Relaxed crystal structures

LiCm2HO3 (Immm), relaxed in r2SCAN:
{"group": "Immm", "cell": {"a": 3.463, "b": 3.664, "c": 12.486}, "sites": [["Li", "2a", 0, 0, 0], ["Cm", "4i", 0, 0, 0.3641], ["O", "2d", 0.5, 0, 0.5], ["O", "4i", 0, 0, 0.1764], ["H", "2b", 0, 0.5, 0.5]]}

LiNi3O4 (I4/mmm), relaxed in r2SCAN:
{"group": "I4/mmm", "cell": {"a": 4.09, "c": 8.209}, "sites": [["Li", "2a", 0, 0, 0], ["Ni", "2b", 0, 0, 0.5], ["Ni", "4d", 0, 0.5, 0.25], ["O", "4c", 0, 0.5, 0], ["O", "4e", 0, 0, 0.2716]]}
